Relaxed structures: In0.5Ga0.5As/In0.25Al0.1875Ga0.5625As0.75Sb0.25 on InP(001)

Each layer is strained to the substrate's lattice, and an alloy is one quasirandom cell.

Bulk In0.25Al0.1875Ga0.5625As0.75Sb0.25, strained in its (001) plane (3 Al, 12 As, 9 Ga, 4 In and 4 Sb atoms), relaxed in r2SCAN+rVV10:
32
Lattice="8.3226 0 0 0 8.3226 0 0 0 11.73" pbc="T T T"
Ga 0.06 0.118 0.783
Al 4.11 0.12 0.817
Ga 0.045 4.031 0.755
Ga 4.118 4.042 0.768
As 6.245 4.099 2.034
As 6.259 0.05 2.067
As 2.067 0.056 2.246
As 2.08 4.097 2.214
Al 2.016 6.232 3.549
In 6.314 6.215 3.564
Ga 2.083 2.082 3.659
In 6.219 2.097 3.701
As 0.119 2.158 5.085
As 0.118 6.159 5.101
As 4.023 2.06 5.167
Sb 4.07 6.263 5.198
Ga 0.147 4.128 6.521
In 0.054 0.026 6.596
Ga 4.025 4.041 6.599
Al 4.11 0.137 6.696
As 6.168 0.181 8.038
Sb 6.265 4.037 7.956
As 2.067 4.109 8.087
As 2.154 0.038 8.174
Ga 2.092 6.217 9.413
In 6.215 6.335 9.452
Ga 2.078 2.084 9.585
Ga 6.246 2.038 9.652
As 0.028 2.06 11.005
As 4.134 2.069 11.021
Sb 0.097 6.249 11.07
Sb 4.047 6.242 11.105

A superlattice of the two layers (5 Al, 43 As, 25 Ga, 18 In and 5 Sb atoms), relaxed in r2SCAN:
96
Lattice="8.3226 0 0 0 8.3226 0 0 0 35.1452" pbc="T T T"
Ga 0.018 4.185 0.619
Ga 4.151 0.058 0.713
Ga 4.153 4.104 0.692
In 0.015 8.289 0.672
As 2.069 4.155 2.018
As 6.259 4.228 2.028
As 2.183 0.013 2.148
As 6.146 8.245 2.151
Ga 6.2 6.196 3.547
In 6.232 2.115 3.616
In 2.12 6.202 3.637
In 2.104 2.127 3.663
As 8.194 6.238 4.997
As 4.291 6.133 5.12
As 8.317 2.074 5.172
As 4.182 2.192 5.248
In 4.209 8.286 6.649
Ga 4.215 4.203 6.652
In 8.281 4.21 6.654
In 8.272 8.264 6.662
As 2.193 4.269 8.057
As 6.138 4.167 8.184
As 2.084 8.209 8.175
As 6.235 0.003 8.303
In 2.119 2.115 9.581
Ga 6.203 2.122 9.606
Ga 2.128 6.199 9.573
Ga 6.209 6.209 9.591
As 0.004 6.13 10.883
As 8.218 2.196 10.998
As 4.171 6.235 11.007
As 4.268 2.081 11.12
Ga 4.199 4.198 12.433
Ga 8.28 4.204 12.41
Ga 4.21 8.279 12.432
In 8.282 8.286 12.386
As 2.075 4.172 13.712
As 2.172 8.316 13.78
As 6.243 4.277 13.863
As 6.16 8.206 13.937
In 2.106 2.102 15.305
In 2.09 6.226 15.332
In 6.215 2.1 15.353
Ga 6.226 6.222 15.404
As 8.252 6.24 16.839
As 0.02 2.081 16.875
As 4.137 2.086 16.946
As 4.224 6.235 16.865
Ga 0.003 0.004 18.218
Ga 0.014 4.156 18.22
Ga 4.142 4.183 18.251
Al 4.151 8.304 18.252
As 6.245 4.149 19.535
As 6.251 0.008 19.56
As 2.061 8.301 19.637
As 2.072 4.177 19.651
Ga 2.081 2.074 21.027
Al 2.006 6.244 21.046
In 6.217 2.097 21.138
In 6.315 6.221 21.098
As 0.134 2.153 22.506
As 4.007 2.057 22.588
As 0.125 6.163 22.606
Sb 4.057 6.268 22.692
Ga 0.155 4.109 23.983
In 0.06 0.045 24.065
Ga 4.019 4.026 24.054
Al 4.103 0.153 24.157
Sb 6.263 4.028 25.419
As 6.165 0.187 25.502
As 2.157 0.046 25.645
As 2.071 4.099 25.554
Ga 2.095 6.216 26.877
In 6.21 6.336 26.922
Ga 6.242 2.035 27.126
Ga 2.079 2.084 27.058
As 0.031 2.058 28.468
As 4.127 2.067 28.495
Sb 0.102 6.247 28.544
Sb 4.039 6.243 28.587
Ga 0.074 0.127 29.986
Al 4.094 0.129 30.031
Ga 0.048 4.019 29.956
Ga 4.112 4.034 29.979
As 6.26 0.067 31.24
As 6.248 4.085 31.224
As 2.074 4.075 31.438
As 2.062 0.08 31.497
Al 1.998 6.218 32.742
In 6.319 6.226 32.706
In 6.228 2.089 32.9
Ga 2.082 2.101 32.97
As 0.089 6.152 34.268
Sb 4.086 6.246 34.328
As 4.093 2.078 34.44
As 0.065 2.161 34.376
